Relaxed structures from a DFT study of Cu substituting for Ru at the coincidence interface of RuAl(110) with Si-terminated 3C-SiC(111)

They can include metastable forms and reference structures, such as a clean host or a free molecule. Learned potentials proposed many of the starting structures, and made any amorphous part.

A periodic cell (Al78C80CuRu77Si80), relaxed in r2SCAN with the first 66 atoms held:
316
Lattice="-8.9482 8.4365 0 -5.9655 -12.6547 0 -0.5415 -0.1772 22.9711" pbc="T T T"
Si -8.289 -10.577 20.204
Si -5.266 -9.76 20.234
Si -10.53 -8.459 20.198
Si -4.512 -6.818 20.2
Si -12.781 -6.377 20.186
Si -9.772 -5.571 20.23
Si -6.78 -4.674 20.187
Si -14.988 -4.277 20.176
Si -3.815 -3.89 20.176
Si -11.979 -3.455 20.225
Si -9.026 -2.583 20.207
Si -6.049 -1.75 20.206
Si -3.044 -0.958 20.249
Si -11.249 -0.465 20.199
Si -8.294 0.38 20.213
Si -5.274 1.254 20.211
Si -10.504 2.497 20.154
Si -7.533 3.328 20.23
Si -9.776 5.386 20.202
Si -7.515 -7.658 20.253
C -7.003 -9.369 20.807
C -9.242 -7.257 20.842
C -3.278 -5.556 20.793
C -11.516 -5.171 20.834
C -8.513 -4.281 20.769
C -5.529 -3.414 20.829
C -2.553 -2.675 20.818
C -10.742 -2.168 20.755
C -12.961 -0.067 20.777
C -10.011 0.809 20.804
C -7.011 1.589 20.839
C -9.258 3.713 20.79
C -6.299 4.602 20.774
C -8.579 6.693 20.828
C -6.235 -6.356 20.936
C -13.73 -3.068 20.883
C -7.768 -1.312 20.882
C -4.812 -0.457 20.858
C -1.851 0.372 20.894
C -4.04 2.533 20.858
Ru -6.372 -0.106 22.499
Ru -6.388 -4.475 22.636
Ru -15.377 -4.432 22.608
Ru -3.488 -0.151 22.619
Ru -9.481 -8.559 22.699
Ru -6.478 -8.618 22.744
Ru -3.326 -4.41 22.695
Ru -9.369 -4.341 22.678
Ru -9.439 -0.077 22.74
Al -11.008 1.851 22.734
Al -10.937 -6.439 22.801
Ru -12.351 -4.352 22.76
Al -4.968 -2.362 22.795
Al -2.024 -2.256 22.817
Al -10.909 -2.214 22.808
Al -7.884 -2.237 22.832
Al -7.847 1.945 22.787
Ru -6.439 4.141 22.818
Al -7.944 6.161 22.79
Al -7.885 -10.7 22.891
Al -7.975 -6.51 22.857
Al -4.991 -6.472 22.894
Al -13.923 -2.303 22.874
Ru -12.575 -0.149 22.872
Al -4.851 2.02 22.853
Ru -9.382 3.953 22.886
Al -7.374 -4.185 1.83
Al -4.394 -4.206 1.836
Ru -5.884 -2.086 1.838
Ru -8.905 2.177 1.818
Ru -8.887 6.319 1.834
Ru -5.909 -10.549 1.91
Al -10.325 -8.414 1.906
Al -7.417 -8.411 1.863
Ru -11.862 -6.305 1.896
Ru -8.901 -6.272 1.892
Ru -5.922 -6.304 1.932
Al -13.364 -4.204 1.899
Al -10.406 -4.171 1.911
Ru -11.876 -2.059 1.888
Ru -8.872 -2.087 1.859
Ru -2.939 -2.066 1.86
Al -10.335 0.017 1.907
Al -7.378 0.026 1.861
Al -4.425 0.017 1.853
Al -1.402 -0.002 1.887
Ru -11.872 2.098 1.905
Ru -5.881 2.124 1.853
Ru -2.897 2.096 1.905
Al -4.483 -8.423 1.988
Al -7.354 4.245 1.987
Al -10.46 4.251 1.952
Al -7.379 -10.546 4.037
Ru -8.87 -8.428 3.988
Ru -5.936 -8.426 4.027
Al -10.382 -6.309 4.012
Al -7.409 -6.303 4.02
Al -4.42 -6.318 4.042
Ru -14.854 -4.216 3.996
Ru -11.887 -4.197 3.996
Ru -8.883 -4.191 3.971
Ru -5.9 -4.193 3.964
Ru -2.957 -4.203 4.003
Al -13.371 -2.087 4.035
Al -10.386 -2.081 3.994
Al -7.394 -2.083 3.984
Al -4.407 -2.085 4
Al -1.443 -2.099 3.985
Ru -11.871 0.027 4.02
Ru -8.884 0.031 3.978
Ru -5.905 0.014 3.962
Ru -2.916 0.007 3.988
Al -10.377 2.131 4.011
Al -7.422 2.13 3.972
Al -4.408 2.117 4
Ru -8.911 4.235 3.994
Ru -5.887 4.224 3.995
Al -7.406 6.333 3.995
Al -10.372 -8.43 6.071
Al -7.401 -8.436 6.122
Al -4.427 -8.413 6.12
Ru -11.888 -6.311 6.106
Ru -8.882 -6.313 6.114
Al -13.384 -4.2 6.105
Al -10.385 -4.201 6.058
Al -7.407 -4.198 6.066
Al -4.422 -4.21 6.116
Ru -11.879 -2.075 6.138
Ru -8.912 -2.088 6.095
Ru -5.902 -2.109 6.098
Ru -2.912 -2.103 6.147
Al -10.387 0.027 6.105
Al -7.406 0.011 6.075
Al -4.408 -0.001 6.072
Al -1.433 0.008 6.12
Ru -8.903 2.137 6.136
Ru -5.931 2.109 6.07
Ru -2.919 2.097 6.111
Al -10.397 4.229 6.111
Al -7.422 4.233 6.057
Ru -8.918 6.335 6.114
Ru -5.904 -10.533 6.172
Ru -5.923 -6.316 6.154
Ru -11.874 2.14 6.15
Al -7.419 -2.106 8.135
Al -4.452 2.106 8.109
Ru -5.953 4.249 8.148
Ru -8.913 -8.439 8.184
Al -10.378 -6.328 8.169
Ru -5.951 -4.258 8.206
Ru -11.863 -4.22 8.186
Ru -8.926 -4.218 8.156
Al -10.408 -2.06 8.236
Al -4.41 -2.142 8.227
Ru -8.894 0.035 8.198
Ru -5.885 -0.017 8.151
Ru -11.892 0.08 8.249
Al -7.387 2.109 8.227
Ru -8.883 4.256 8.23
Al -7.446 6.361 8.184
Al -7.418 -10.552 8.252
Ru -5.918 -8.384 8.26
Al -7.455 -6.338 8.294
Al -4.429 -6.303 8.292
Ru -14.864 -4.236 8.251
Ru -2.913 -4.197 8.272
Al -13.341 -2.07 8.282
Al -1.43 -2.1 8.315
Ru -2.942 -0.039 8.255
Al -10.373 2.137 8.307
Al -10.456 -8.415 10.107
Al -7.46 -8.509 10.197
Cu -11.928 -6.289 10.213
Al -7.542 -4.219 10.191
Al -4.506 -4.209 10.158
Al -13.284 -4.068 10.183
Al -10.345 -4.109 10.222
Al -7.3 0.024 10.185
Al -10.407 0.065 10.23
Al -10.272 4.182 10.22
Al -7.386 4.192 10.175
Al -4.442 -8.444 10.283
Ru -8.851 -2.064 10.288
Ru -5.982 -2.132 10.265
Al -4.46 -0.143 10.277
Al -1.48 0.037 10.261
Ru -5.749 2.078 10.317
Ru -5.908 -10.544 10.384
Ru -9.124 -6.318 10.42
Ru -3.025 2.095 10.357
Ru -11.817 -2.063 10.46
Ru -8.797 2.057 10.532
Ru -11.99 2.199 10.644
Ru -6.128 -6.305 10.839
Ru -8.685 6.517 10.806
Ru -2.839 -2.299 10.856
Si -10.396 2.404 12.529
Si -8.274 -10.541 12.602
Si -5.352 -9.772 12.593
Si -4.497 -6.828 12.609
Si -12.726 -6.361 12.553
Si -9.744 -5.489 12.6
Si -14.987 -4.172 12.625
Si -3.84 -3.779 12.65
Si -11.99 -3.29 12.624
Si -9.029 -2.53 12.624
Si -6.063 -1.65 12.578
Si -11.311 -0.582 12.64
Si -5.344 1.331 12.613
Si -7.599 3.252 12.597
Si -10.531 -8.499 12.656
Si -7.563 -7.583 12.67
Si -6.78 -4.623 12.681
Si -3.105 -0.769 12.701
Si -8.33 0.485 12.653
Si -9.795 5.434 12.661
C -3.268 -5.505 13.133
C -6.267 -6.345 13.208
C -11.509 -5.059 13.2
C -2.575 -2.516 13.211
C -6.322 4.591 13.211
C -8.52 6.731 13.173
C -7.058 -9.277 13.297
C -9.295 -7.198 13.281
C -8.514 -4.23 13.295
C -5.544 -3.366 13.287
C -13.736 -2.982 13.326
C -7.784 -1.242 13.272
C -4.83 -0.383 13.284
C -13.033 -0.074 13.28
C -1.806 0.424 13.293
C -10.073 0.744 13.312
C -4.047 2.51 13.336
C -9.305 3.762 13.29
C -10.72 -2.168 13.409
C -7.051 1.657 13.376
Si -3.291 -5.537 15.105
Si -11.514 -5.084 15.123
Si -6.303 4.6 15.129
Si -8.532 6.71 15.132
Si -7.052 -9.297 15.18
Si -9.282 -7.202 15.181
Si -6.279 -6.366 15.158
Si -8.526 -4.239 15.175
Si -5.551 -3.389 15.168
Si -13.752 -2.983 15.187
Si -2.587 -2.546 15.159
Si -10.752 -2.152 15.233
Si -7.788 -1.272 15.167
Si -4.819 -0.414 15.172
Si -13.017 -0.056 15.164
Si -1.818 0.409 15.181
Si -10.038 0.78 15.179
Si -7.045 1.662 15.212
Si -4.051 2.509 15.202
Si -9.292 3.755 15.161
C -5.029 -5.103 15.736
C -11.034 4.187 15.745
C -6.54 -10.992 15.804
C -8.771 -8.882 15.829
C -5.792 -8.05 15.797
C -11.026 -6.78 15.762
C -8.014 -5.945 15.779
C -13.258 -4.691 15.767
C -10.262 -3.857 15.821
C -7.276 -2.977 15.795
C -4.304 -2.123 15.781
C -12.503 -1.733 15.82
C -1.32 -1.306 15.761
C -9.509 -0.886 15.833
C -6.537 -0.028 15.83
C -3.548 0.811 15.82
C -11.773 1.222 15.77
C -8.796 2.066 15.798
C -5.793 2.929 15.808
C -8.038 5.02 15.759
Si -6.541 -10.996 17.689
Si -8.774 -8.883 17.712
Si -5.786 -8.062 17.7
Si -11.025 -6.791 17.669
Si -8.02 -5.955 17.688
Si -5.037 -5.114 17.653
Si -13.255 -4.69 17.668
Si -10.265 -3.852 17.706
Si -7.281 -2.987 17.683
Si -4.305 -2.146 17.683
Si -12.499 -1.734 17.7
Si -1.324 -1.319 17.68
Si -9.514 -0.883 17.698
Si -6.538 -0.029 17.707
Si -3.554 0.807 17.705
Si -11.764 1.213 17.666
Si -8.779 2.06 17.681
Si -5.791 2.928 17.688
Si -11.027 4.172 17.657
Si -8.036 5.007 17.67
C -8.272 -10.59 18.323
C -5.281 -9.765 18.323
C -10.512 -8.468 18.301
C -7.506 -7.63 18.341
C -4.544 -6.795 18.301
C -12.769 -6.377 18.29
C -9.763 -5.55 18.319
C -6.765 -4.692 18.287
C -15.001 -4.264 18.292
C -3.809 -3.844 18.275
C -12.012 -3.441 18.314
C -9.003 -2.58 18.315
C -6.032 -1.727 18.32
C -3.058 -0.896 18.335
C -11.249 -0.468 18.293
C -8.271 0.374 18.323
C -5.281 1.236 18.324
C -10.519 2.478 18.27
C -7.527 3.313 18.308
C -9.772 5.423 18.285

A periodic cell (Al78C80CuRu77Si80), relaxed in r2SCAN with the first 66 atoms held:
316
Lattice="-8.9482 8.4365 0 -5.9655 -12.6547 0 -0.5415 -0.1772 22.9711" pbc="T T T"
Si -8.289 -10.577 20.204
Si -5.266 -9.76 20.234
Si -10.53 -8.459 20.198
Si -4.512 -6.818 20.2
Si -12.781 -6.377 20.186
Si -9.772 -5.571 20.23
Si -6.78 -4.674 20.187
Si -14.988 -4.277 20.176
Si -3.815 -3.89 20.176
Si -11.979 -3.455 20.225
Si -9.026 -2.583 20.207
Si -6.049 -1.75 20.206
Si -3.044 -0.958 20.249
Si -11.249 -0.465 20.199
Si -8.294 0.38 20.213
Si -5.274 1.254 20.211
Si -10.504 2.497 20.154
Si -7.533 3.328 20.23
Si -9.776 5.386 20.202
Si -7.515 -7.658 20.253
C -7.003 -9.369 20.807
C -9.242 -7.257 20.842
C -3.278 -5.556 20.793
C -11.516 -5.171 20.834
C -8.513 -4.281 20.769
C -5.529 -3.414 20.829
C -2.553 -2.675 20.818
C -10.742 -2.168 20.755
C -12.961 -0.067 20.777
C -10.011 0.809 20.804
C -7.011 1.589 20.839
C -9.258 3.713 20.79
C -6.299 4.602 20.774
C -8.579 6.693 20.828
C -6.235 -6.356 20.936
C -13.73 -3.068 20.883
C -7.768 -1.312 20.882
C -4.812 -0.457 20.858
C -1.851 0.372 20.894
C -4.04 2.533 20.858
Ru -6.372 -0.106 22.499
Ru -6.388 -4.475 22.636
Ru -15.377 -4.432 22.608
Ru -3.488 -0.151 22.619
Ru -9.481 -8.559 22.699
Ru -6.478 -8.618 22.744
Ru -3.326 -4.41 22.695
Ru -9.369 -4.341 22.678
Ru -9.439 -0.077 22.74
Al -11.008 1.851 22.734
Al -10.937 -6.439 22.801
Ru -12.351 -4.352 22.76
Al -4.968 -2.362 22.795
Al -2.024 -2.256 22.817
Al -10.909 -2.214 22.808
Al -7.884 -2.237 22.832
Al -7.847 1.945 22.787
Ru -6.439 4.141 22.818
Al -7.944 6.161 22.79
Al -7.885 -10.7 22.891
Al -7.975 -6.51 22.857
Al -4.991 -6.472 22.894
Al -13.923 -2.303 22.874
Ru -12.575 -0.149 22.872
Al -4.851 2.02 22.853
Ru -9.382 3.953 22.886
Al -7.364 -4.178 1.832
Al -4.383 -4.195 1.841
Ru -5.877 -2.077 1.836
Al -7.38 0.035 1.849
Al -4.414 0.027 1.849
Ru -8.898 2.193 1.82
Ru -8.881 6.33 1.835
Ru -5.899 -10.538 1.909
Al -10.316 -8.405 1.904
Al -7.409 -8.404 1.864
Ru -11.855 -6.298 1.897
Ru -8.892 -6.266 1.891
Ru -5.912 -6.295 1.931
Al -13.347 -4.196 1.889
Al -10.398 -4.165 1.911
Ru -11.865 -2.052 1.888
Ru -8.865 -2.081 1.861
Ru -2.929 -2.056 1.863
Al -10.326 0.028 1.908
Al -1.394 0.009 1.885
Ru -11.861 2.117 1.909
Ru -5.878 2.134 1.853
Ru -2.891 2.106 1.903
Al -4.47 -8.41 1.987
Al -10.452 4.266 1.959
Al -7.348 4.257 1.99
Ru -5.909 0.035 3.935
Al -7.364 -10.529 4.034
Ru -8.857 -8.408 3.987
Ru -5.914 -8.411 4.022
Al -10.364 -6.292 4.007
Al -7.388 -6.287 4.014
Al -4.397 -6.296 4.039
Ru -14.817 -4.2 3.973
Ru -11.869 -4.187 4
Ru -8.868 -4.172 3.97
Ru -5.879 -4.178 3.964
Ru -2.933 -4.176 4.017
Al -13.341 -2.068 4.027
Al -10.372 -2.065 3.999
Al -7.372 -2.071 3.988
Al -4.39 -2.064 4.005
Al -1.418 -2.076 4.01
Ru -11.849 0.046 4.02
Ru -8.866 0.049 3.981
Ru -2.899 0.026 3.983
Al -4.399 2.134 4.003
Al -10.36 2.151 4.017
Al -7.406 2.154 3.985
Ru -5.87 4.248 3.995
Ru -8.896 4.252 4.006
Al -7.398 6.344 4
Al -4.437 0.037 5.992
Al -1.358 0.036 6.037
Ru -5.865 -10.514 6.149
Al -10.364 -8.402 6.075
Al -7.363 -8.411 6.107
Al -4.395 -8.39 6.119
Ru -11.87 -6.282 6.101
Ru -8.857 -6.286 6.1
Ru -5.889 -6.289 6.148
Al -13.367 -4.183 6.113
Al -10.361 -4.174 6.063
Al -7.378 -4.171 6.054
Al -4.385 -4.173 6.122
Ru -11.851 -2.062 6.15
Ru -8.88 -2.058 6.094
Ru -5.868 -2.083 6.102
Al -7.364 0.04 6.087
Al -10.361 0.051 6.111
Ru -5.906 2.147 6.089
Ru -2.903 2.106 6.131
Ru -8.883 2.162 6.149
Al -10.381 4.27 6.129
Al -7.387 4.254 6.07
Ru -2.891 -2.024 6.2
Ru -11.847 2.169 6.157
Ru -8.877 6.352 6.152
Ru -8.879 -4.179 8.14
Al -7.376 -2.063 8.126
Cu -2.913 0.064 8.102
Al -4.471 2.21 8.142
Al -7.319 -10.466 8.186
Ru -8.865 -8.413 8.151
Al -10.344 -6.293 8.152
Ru -14.917 -4.226 8.249
Ru -11.842 -4.182 8.181
Ru -5.924 -4.233 8.19
Al -10.363 -2.036 8.245
Ru -5.752 0.017 8.164
Ru -8.848 0.062 8.203
Al -7.343 2.138 8.242
Ru -8.844 4.263 8.237
Ru -5.922 4.298 8.169
Ru -5.87 -8.347 8.255
Al -7.413 -6.311 8.274
Al -4.392 -6.276 8.294
Ru -2.888 -4.165 8.298
Al -13.316 -2.059 8.286
Al -4.372 -2.14 8.264
Ru -11.855 0.096 8.251
Al -10.346 2.157 8.322
Al -7.397 6.4 8.29
Al -1.4 -2.117 8.356
Al -10.351 -8.479 10.12
Al -7.435 -8.488 10.183
Al -7.496 -4.203 10.182
Al -4.532 -4.216 10.173
Al -13.251 -4.113 10.188
Al -10.293 -4.069 10.198
Al -10.375 0.081 10.238
Al -7.247 0.059 10.174
Ru -2.88 2.017 10.2
Al -10.219 4.191 10.24
Al -7.339 4.275 10.215
Al -4.408 -8.434 10.288
Ru -5.95 -2.092 10.252
Ru -8.791 -2.038 10.306
Al -4.405 -0.088 10.318
Al -1.503 -0.017 10.27
Ru -5.888 -10.531 10.354
Ru -11.786 -6.31 10.355
Ru -9.047 -6.301 10.37
Ru -5.77 2.113 10.36
Ru -11.795 -2.051 10.457
Ru -8.764 2.075 10.534
Ru -11.958 2.226 10.646
Ru -6.07 -6.291 10.817
Ru -8.818 6.553 10.785
Ru -2.879 -2.411 10.925
Si -8.352 -10.558 12.544
Si -10.409 2.39 12.536
Si -5.373 -9.783 12.578
Si -7.611 -7.589 12.643
Si -4.518 -6.84 12.611
Si -12.748 -6.396 12.557
Si -9.76 -5.524 12.579
Si -15.021 -4.217 12.632
Si -12.007 -3.308 12.614
Si -9.051 -2.551 12.628
Si -6.076 -1.672 12.576
Si -11.327 -0.598 12.635
Si -5.375 1.318 12.631
Si -7.616 3.234 12.619
Si -10.595 -8.505 12.675
Si -6.796 -4.642 12.68
Si -3.863 -3.806 12.676
Si -3.127 -0.805 12.716
Si -8.345 0.467 12.653
Si -9.832 5.414 12.672
C -3.289 -5.53 13.148
C -6.298 -6.368 13.2
C -11.523 -5.074 13.194
C -2.6 -2.541 13.249
C -8.54 6.7 13.175
C -7.098 -9.299 13.251
C -9.333 -7.221 13.293
C -8.534 -4.253 13.284
C -5.568 -3.385 13.297
C -13.765 -3.002 13.3
C -7.801 -1.262 13.266
C -4.85 -0.4 13.286
C -13.053 -0.09 13.27
C -1.839 0.411 13.276
C -10.088 0.727 13.309
C -4.082 2.5 13.34
C -9.327 3.743 13.298
C -6.366 4.568 13.262
C -10.741 -2.184 13.406
C -7.078 1.635 13.394
Si -3.306 -5.552 15.112
Si -11.528 -5.101 15.122
Si -8.551 6.693 15.136
Si -7.076 -9.312 15.15
Si -9.303 -7.218 15.181
Si -6.296 -6.38 15.152
Si -8.542 -4.256 15.169
Si -5.569 -3.403 15.173
Si -13.772 -2.997 15.172
Si -2.604 -2.56 15.172
Si -10.769 -2.166 15.231
Si -7.804 -1.288 15.166
Si -4.834 -0.428 15.177
Si -13.033 -0.069 15.158
Si -1.839 0.399 15.168
Si -10.053 0.766 15.178
Si -7.063 1.647 15.225
Si -4.073 2.499 15.2
Si -9.311 3.741 15.17
Si -6.33 4.584 15.157
C -5.045 -5.118 15.738
C -6.558 -11.003 15.79
C -8.787 -8.896 15.824
C -5.811 -8.067 15.783
C -11.044 -6.793 15.772
C -8.03 -5.959 15.777
C -13.274 -4.703 15.759
C -10.276 -3.87 15.818
C -7.294 -2.991 15.795
C -4.322 -2.136 15.789
C -12.52 -1.748 15.811
C -1.337 -1.314 15.764
C -9.524 -0.899 15.831
C -6.553 -0.044 15.833
C -3.565 0.8 15.819
C -11.788 1.206 15.771
C -8.814 2.053 15.805
C -5.811 2.913 15.822
C -11.049 4.173 15.757
C -8.062 5.008 15.777
Si -6.551 -11.002 17.68
Si -8.782 -8.892 17.708
Si -5.798 -8.072 17.692
Si -11.034 -6.797 17.673
Si -8.029 -5.963 17.686
Si -5.047 -5.122 17.653
Si -13.265 -4.696 17.664
Si -10.274 -3.86 17.704
Si -7.291 -2.996 17.683
Si -4.316 -2.153 17.686
Si -12.509 -1.743 17.694
Si -1.333 -1.324 17.68
Si -9.524 -0.891 17.697
Si -6.548 -0.039 17.71
Si -3.563 0.8 17.703
Si -11.774 1.204 17.666
Si -8.79 2.052 17.685
Si -5.801 2.919 17.695
Si -11.037 4.164 17.662
Si -8.05 5 17.678
C -8.28 -10.597 18.322
C -5.29 -9.772 18.319
C -10.519 -8.475 18.302
C -7.514 -7.637 18.339
C -4.554 -6.803 18.299
C -12.779 -6.382 18.292
C -9.771 -5.555 18.32
C -6.774 -4.7 18.287
C -15.008 -4.268 18.29
C -3.819 -3.852 18.277
C -12.02 -3.447 18.312
C -9.012 -2.587 18.315
C -6.041 -1.735 18.323
C -3.067 -0.901 18.336
C -11.258 -0.477 18.292
C -8.28 0.366 18.324
C -5.289 1.228 18.327
C -10.529 2.47 18.274
C -7.537 3.306 18.314
C -9.783 5.419 18.291
